Relaxed surfaces of HgBeS2 (I-42d)

Miller indices refer to the conventional cell with roughly a = 5.5 Å, c = 10.3 Å. A slab's termination, or an adsorbate's site, needn't be the most stable one. Unless it was free, the lattice is the bulk crystal's, which may come from another functional.

A (110) slab with H added as an adsorbate (4 Be, 1 H, 4 Hg and 8 S atoms, net moment 0.8 μB), relaxed in r2SCAN with the first 8 atoms held:
17
Lattice="6.4165 0 0 -1.7329 6.178 0 0 0 20.483" pbc="T T F"
S 2.811 5.526 5.706
S -0.067 2.057 6.217
Hg 2.032 3.295 6.334
Be 6.229 0.039 6.579
Hg 3.308 0.061 7.835
S -0.736 5.154 7.825
Be -0.787 3.003 7.966
S 3.6 2.495 8.307
S 0.388 2.486 9.741
Be 2.435 3.023 10.036
S 2.4 5.203 10.149
Hg 0.159 0.008 10.216
Hg 5.297 3.692 11.54
Be 3.238 0.104 11.623
S 3.2 2.162 11.792
H 1.52 4.066 12.915
S 0.642 5.08 13.092

A (110) slab with H added as an adsorbate (4 Be, 1 H, 4 Hg and 8 S atoms, net moment 1 μB), relaxed in r2SCAN with the first 8 atoms held:
17
Lattice="6.4165 0 0 -1.7329 6.178 0 0 0 20.483" pbc="T T F"
S 2.811 5.526 5.706
S -0.067 2.057 6.217
Hg 2.032 3.295 6.334
Be 6.229 0.039 6.579
Hg 3.308 0.061 7.835
S -0.736 5.154 7.825
Be -0.787 3.003 7.966
S 3.6 2.495 8.307
S 0.372 2.451 9.702
Be 2.423 2.97 9.998
S 2.496 5.127 10.09
Hg -1.555 5.988 10.194
Be 3.124 0.109 11.308
S 3.176 2.059 11.696
Hg -0.261 2.799 12.04
S -0.271 5.822 12.276
H -0.49 2.851 13.635

A (110) slab (4 Be, 4 Hg and 8 S atoms), relaxed in r2SCAN with the first 8 atoms held:
16
Lattice="6.4165 0 0 -1.7329 6.178 0 0 0 20.483" pbc="T T F"
S 2.811 5.526 5.706
S -0.067 2.057 6.217
Hg 2.032 3.295 6.334
Be 6.229 0.039 6.579
Hg 3.308 0.061 7.835
S -0.736 5.154 7.825
Be -0.787 3.003 7.966
S 3.6 2.495 8.307
S 0.399 2.498 9.671
Be 2.427 3.009 10.016
Hg 0.1 0.067 10.15
S 2.475 5.163 10.151
Be 3.027 0.054 11.401
Hg 5.254 3.306 11.631
S 3.151 2.071 11.765
S -0.392 5.54 12.272
